Relaxed structures from a DFT study of the reaction GeCl2(g) → GeCl2* (addition to dangling bonds; the Ge atom bridges the two sites) at the two atoms of the upper terrace's last dimer (bare Si and bare Si) on otherwise H-covered Si(001)-2×1 with rebonded SB steps

They can include metastable forms and reference structures, such as a clean host or a free molecule. Learned potentials proposed many of the starting structures, and made any amorphous part.

A slab (Cl2GeH90Si204), relaxed in r2SCAN+rVV10 with the first 128 atoms held:
297
Lattice="15.3748 0 0 0 30.7495 0 0 0 25" pbc="T T F"
H 1.922 0.789 6
H 5.766 0.789 6
H 9.609 0.789 6
H 13.453 0.789 6
H 1.922 3.055 6
H 5.766 3.055 6
H 9.609 3.055 6
H 13.453 3.055 6
H 1.922 4.633 6
H 5.766 4.633 6
H 9.609 4.633 6
H 13.453 4.633 6
H 1.922 6.899 6
H 5.766 6.899 6
H 9.609 6.899 6
H 13.453 6.899 6
H 1.922 8.476 6
H 5.766 8.476 6
H 9.609 8.476 6
H 13.453 8.476 6
H 1.922 10.742 6
H 5.766 10.742 6
H 9.609 10.742 6
H 13.453 10.742 6
H 1.922 12.32 6
H 5.766 12.32 6
H 9.609 12.32 6
H 13.453 12.32 6
H 1.922 14.586 6
H 5.766 14.586 6
H 9.609 14.586 6
H 13.453 14.586 6
H 1.922 16.164 6
H 5.766 16.164 6
H 9.609 16.164 6
H 13.453 16.164 6
H 1.922 18.43 6
H 5.766 18.43 6
H 9.609 18.43 6
H 13.453 18.43 6
H 1.922 20.007 6
H 5.766 20.007 6
H 9.609 20.007 6
H 13.453 20.007 6
H 1.922 22.273 6
H 5.766 22.273 6
H 9.609 22.273 6
H 13.453 22.273 6
H 1.922 23.851 6
H 5.766 23.851 6
H 9.609 23.851 6
H 13.453 23.851 6
H 1.922 26.117 6
H 5.766 26.117 6
H 9.609 26.117 6
H 13.453 26.117 6
H 1.922 27.695 6
H 5.766 27.695 6
H 9.609 27.695 6
H 13.453 27.695 6
H 1.922 29.961 6
H 5.766 29.961 6
H 9.609 29.961 6
H 13.453 29.961 6
Si 1.922 1.922 6.968
Si 5.766 1.922 6.968
Si 9.609 1.922 6.968
Si 13.453 1.922 6.968
Si 1.922 5.766 6.968
Si 5.766 5.766 6.968
Si 9.609 5.766 6.968
Si 13.453 5.766 6.968
Si 1.922 9.609 6.968
Si 5.766 9.609 6.968
Si 9.609 9.609 6.968
Si 13.453 9.609 6.968
Si 1.922 13.453 6.968
Si 5.766 13.453 6.968
Si 9.609 13.453 6.968
Si 13.453 13.453 6.968
Si 1.922 17.297 6.968
Si 5.766 17.297 6.968
Si 9.609 17.297 6.968
Si 13.453 17.297 6.968
Si 1.922 21.14 6.968
Si 5.766 21.14 6.968
Si 9.609 21.14 6.968
Si 13.453 21.14 6.968
Si 1.922 24.984 6.968
Si 5.766 24.984 6.968
Si 9.609 24.984 6.968
Si 13.453 24.984 6.968
Si 1.922 28.828 6.968
Si 5.766 28.828 6.968
Si 9.609 28.828 6.968
Si 13.453 28.828 6.968
Si 0 1.922 8.327
Si 3.844 1.922 8.327
Si 7.687 1.922 8.327
Si 11.531 1.922 8.327
Si 0 5.766 8.327
Si 3.844 5.766 8.327
Si 7.687 5.766 8.327
Si 11.531 5.766 8.327
Si 0 9.609 8.327
Si 3.844 9.609 8.327
Si 7.687 9.609 8.327
Si 11.531 9.609 8.327
Si 0 13.453 8.327
Si 3.844 13.453 8.327
Si 7.687 13.453 8.327
Si 11.531 13.453 8.327
Si 0 17.297 8.327
Si 3.844 17.297 8.327
Si 7.687 17.297 8.327
Si 11.531 17.297 8.327
Si 0 21.14 8.327
Si 3.844 21.14 8.327
Si 7.687 21.14 8.327
Si 11.531 21.14 8.327
Si 0 24.984 8.327
Si 3.844 24.984 8.327
Si 7.687 24.984 8.327
Si 11.531 24.984 8.327
Si 0 28.828 8.327
Si 3.844 28.828 8.327
Si 7.687 28.828 8.327
Si 11.531 28.828 8.327
Si 0.001 3.843 9.629
Si 3.843 3.843 9.63
Si 7.688 3.844 9.63
Si 11.532 3.844 9.63
Si 3.851 11.525 9.612
Si 7.654 11.528 9.613
Si 11.533 11.536 9.629
Si 15.351 11.524 9.61
Si 3.863 26.91 9.616
Si 7.668 26.911 9.616
Si 11.551 26.911 9.616
Si 15.355 26.91 9.616
Si 3.867 15.379 9.67
Si 7.669 15.378 9.674
Si 11.568 15.379 9.668
Si 15.352 15.381 9.671
Si 3.871 19.218 9.71
Si 7.654 19.219 9.708
Si 11.57 19.219 9.71
Si 15.341 19.218 9.712
Si 3.867 23.056 9.669
Si 7.662 23.057 9.668
Si 11.557 23.057 9.669
Si 15.35 23.057 9.669
Si 0 7.716 9.792
Si 3.842 7.716 9.79
Si 7.686 7.717 9.791
Si 11.54 7.716 9.789
Si 3.846 30.719 9.795
Si 7.686 30.719 9.795
Si 11.533 30.719 9.795
Si 15.373 30.719 9.795
Si 1.922 3.841 10.944
Si 5.766 3.84 10.944
Si 9.61 3.844 10.944
Si 13.454 3.841 10.944
Si 1.914 11.494 10.869
Si 9.576 11.525 10.89
Si 9.609 23.061 10.949
Si 1.922 26.938 10.869
Si 9.609 26.942 10.869
Si 5.753 11.569 10.951
Si 13.452 11.574 10.953
Si 1.922 15.384 10.959
Si 9.624 15.405 10.953
Si 1.919 19.215 11.011
Si 9.611 19.235 10.997
Si 1.921 23.053 10.954
Si 5.766 26.856 10.958
Si 13.453 26.856 10.958
Si 5.768 15.428 11.072
Si 13.46 15.435 11.082
Si 5.765 23.008 11.072
Si 13.455 23.006 11.073
Si 1.922 7.753 11.234
Si 5.763 7.764 11.235
Si 9.616 7.752 11.221
Si 13.458 7.772 11.243
Si 5.763 19.224 11.167
Si 13.457 19.215 11.18
Si 1.922 30.676 11.235
Si 5.766 30.656 11.246
Si 9.609 30.678 11.235
Si 13.453 30.656 11.246
Si 1.919 13.391 12.16
Si 9.64 13.445 12.22
Si 1.922 25.041 12.161
Si 9.61 25.045 12.159
Si 5.737 13.462 12.327
Si 13.474 13.463 12.325
Si 1.912 17.268 12.316
Si 9.652 17.292 12.302
Si 1.92 21.165 12.307
Si 9.612 21.177 12.299
Si 5.766 24.965 12.338
Si 13.453 24.965 12.337
Si 1.922 2.007 12.428
Si 5.766 2.001 12.427
Si 9.61 2.01 12.428
Si 13.453 2.001 12.426
Si 1.922 5.675 12.428
Si 5.765 5.679 12.426
Si 9.612 5.679 12.428
Si 13.455 5.681 12.426
Si 1.921 9.844 12.522
Si 9.634 9.843 12.513
Si 5.75 9.861 12.546
Si 5.754 17.276 12.545
Si 1.922 28.585 12.526
Si 9.609 28.587 12.528
Si 13.465 9.871 12.552
Si 13.456 17.276 12.576
Si 5.766 21.165 12.555
Si 13.452 21.164 12.557
Si 5.766 28.554 12.561
Si 13.453 28.555 12.56
Si -0.001 2.637 13.642
Si 3.846 2.636 13.642
Si 7.687 2.64 13.641
Si 11.533 2.639 13.641
Si -0.001 5.047 13.643
Si 3.845 5.047 13.643
Si 11.535 5.05 13.642
Si 7.687 5.051 13.641
Si 7.686 13.032 13.578
Si 0.07 13.133 13.575
Si 3.77 13.124 13.573
Si 11.52 13.113 13.583
Si 0.062 25.299 13.567
Si 3.781 25.3 13.566
Si 7.751 25.297 13.567
Si 11.468 25.299 13.567
Si 7.718 10.55 13.716
Si 0.028 10.634 13.737
Si 3.816 10.627 13.737
Si 11.529 10.626 13.736
Si 0.024 27.798 13.737
Si 3.82 27.799 13.737
Si 7.711 27.797 13.738
Si 11.508 27.798 13.737
Si 0.113 17.176 13.832
Si 3.727 17.182 13.807
Si 7.8 17.216 13.771
Si 11.433 17.181 13.839
Si 0.115 21.249 13.808
Si 7.806 21.245 13.796
Si 11.414 21.245 13.801
Si 3.728 21.253 13.803
Si 8.608 15.017 14.465
Si 10.924 15.035 14.944
Si 0.719 15.062 14.921
Si 3.138 15.065 14.901
Si 0.711 23.365 14.901
Si 3.132 23.366 14.9
Si 8.401 23.359 14.897
Si 10.822 23.36 14.895
H 0 2.112 15.039
H 3.845 2.111 15.04
H 7.688 2.117 15.04
H 11.531 2.114 15.039
H -0.001 5.576 15.039
H 3.846 5.576 15.039
H 7.687 5.581 15.037
H 11.533 5.579 15.038
Si 0.712 19.216 14.999
Si 3.128 19.219 14.987
Si 8.424 19.225 15.002
Si 10.833 19.222 15.018
H 0.04 10.134 15.143
H 3.808 10.129 15.144
H 7.727 10.112 15.141
H 11.495 10.117 15.138
H 0.04 28.292 15.146
H 3.804 28.292 15.146
H 7.726 28.291 15.146
H 11.492 28.292 15.146
H 0.265 15.033 16.338
H 3.641 15.055 16.306
H 0.228 23.369 16.314
H 3.619 23.368 16.312
H 7.914 23.362 16.308
H 11.305 23.365 16.308
H 0.225 19.226 16.408
H 3.635 19.218 16.391
H 7.85 19.233 16.375
H 11.331 19.307 16.414
Cl 13.097 16.778 16.898
Cl 9.598 16.896 17.346
Ge 11.35 15.378 17.406
